Relaxed structures: Ni13In9 with Pd on 6 of 13 Ni sites

The cell and atoms relaxed within their starting symmetry. The learned potential PET-MAD chose the sites of any additives.

The crystal (In9Ni7Pd6), relaxed in r2SCAN:
22
Lattice="6.9086 -0.0566 -0.0063 -1.5517 6.7473 0.0113 -2.6918 -3.3291 7.5008" pbc="T T T"
Pd 0.02 0.042 0.04
In 2.642 3.314 0.033
Pd 4.723 1.643 0.129
Ni 0.381 2.521 1.237
Ni 3.035 5.718 1.215
In 2.371 0.541 1.418
In -1.556 4.355 1.466
Ni 3.601 2.615 2.449
In -1.143 0.902 2.539
In 1.497 4.308 2.813
Ni 3.509 0.056 3.745
Pd 1.322 1.689 3.701
Ni -0.828 3.293 3.739
Pd 3.993 5.023 3.757
In 1.149 -0.963 4.609
In 3.852 2.468 4.962
Ni -0.915 0.742 5.068
In 4.248 -0.999 6.082
In 0.286 2.846 6.08
Ni -0.342 -2.354 6.276
Pd 2.222 0.851 6.282
Pd -2.057 1.697 7.422
